Relaxed surfaces of ScGa2RhO6 (P21/m)

Miller indices refer to the conventional cell with roughly a = 12.6 Å, b = 3.1 Å, c = 5.9 Å, beta = 103.0°. A slab's termination, or an adsorbate's site, needn't be the most stable one. Unless it was free, the lattice is the bulk crystal's, which may come from another functional.

A (100) slab (4 Ga, 12 O, 2 Rh and 2 Sc atoms), relaxed in r2SCAN:
20
Lattice="3.143 0 0 0 5.8903 0 0 0 25.2343" pbc="T T F"
O 2.357 2.433 7.566
O 2.357 5.109 7.566
Sc 0.786 3.77 7.799
Ga 2.357 0.826 8.464
O 0.786 0.826 9.472
O 0.786 3.783 9.827
Ga 2.357 3.872 10.794
Rh 0.786 0.865 11.518
O 2.357 2.213 11.673
O 2.357 5.477 11.672
O 0.786 1.027 13.561
O 0.786 3.653 13.562
Rh 2.357 2.375 13.716
Ga 0.786 5.258 14.44
O 2.357 5.347 15.408
O 2.357 2.414 15.762
Ga 0.786 2.413 16.77
Sc 2.357 5.36 17.435
O 0.786 0.807 17.669
O 0.786 4.021 17.668

A (20-1) slab (12 Ga, 36 O, 6 Rh and 6 Sc atoms), relaxed in r2SCAN:
60
Lattice="3.143 0 0 0 15.3158 0 0 0 27.9595" pbc="T T F"
O 2.357 6.662 7.494
O 0.786 14.042 7.557
Ga 0.786 5.884 8.007
Ga 2.357 13.299 8.11
O 2.357 1.387 8.193
O 0.786 9.093 8.22
O 0.786 4.107 8.267
O 2.357 11.522 8.411
Sc 0.786 0.423 8.926
Rh 2.357 8.101 8.986
Sc 2.357 3.141 9.163
Rh 0.786 10.684 9.382
O 0.786 6.905 9.736
O 2.357 14.483 9.805
O 0.786 2.127 10.308
O 2.357 9.675 10.344
O 2.357 4.745 10.606
O 0.786 12.294 10.674
Ga 0.786 5.579 11.051
Ga 2.357 13.137 11.079
Ga 0.786 2.124 12.15
Ga 2.357 9.602 12.203
O 0.786 10.413 12.748
O 0.786 0.414 12.848
O 2.357 2.908 12.752
O 0.786 5.496 12.934
O 2.357 7.888 12.891
O 2.357 13.146 12.929
Rh 2.357 4.57 13.947
Rh 0.786 7.234 14.012
Sc 0.786 12.092 14.003
Sc 2.357 15.029 13.957
O 2.357 6.308 15.025
O 0.786 13.974 15.03
O 0.786 3.917 15.068
O 2.357 11.39 15.111
O 2.357 1.391 15.212
O 0.786 8.897 15.207
Ga 0.786 2.203 15.756
Ga 2.357 9.681 15.809
Ga 2.357 6.226 16.908
Ga 0.786 13.983 16.881
O 2.357 14.826 17.285
O 0.786 7.059 17.354
O 0.786 2.13 17.616
O 2.357 9.678 17.651
O 2.357 4.9 18.224
O 0.786 12.637 18.155
Rh 2.357 1.121 18.578
Sc 0.786 8.664 18.797
Rh 0.786 3.703 18.973
Sc 2.357 11.381 19.033
O 0.786 0.282 19.549
O 2.357 2.712 19.739
O 2.357 7.698 19.693
O 0.786 10.417 19.766
Ga 0.786 13.821 19.849
Ga 2.357 5.92 19.953
O 2.357 13.079 20.402
O 0.786 5.142 20.466
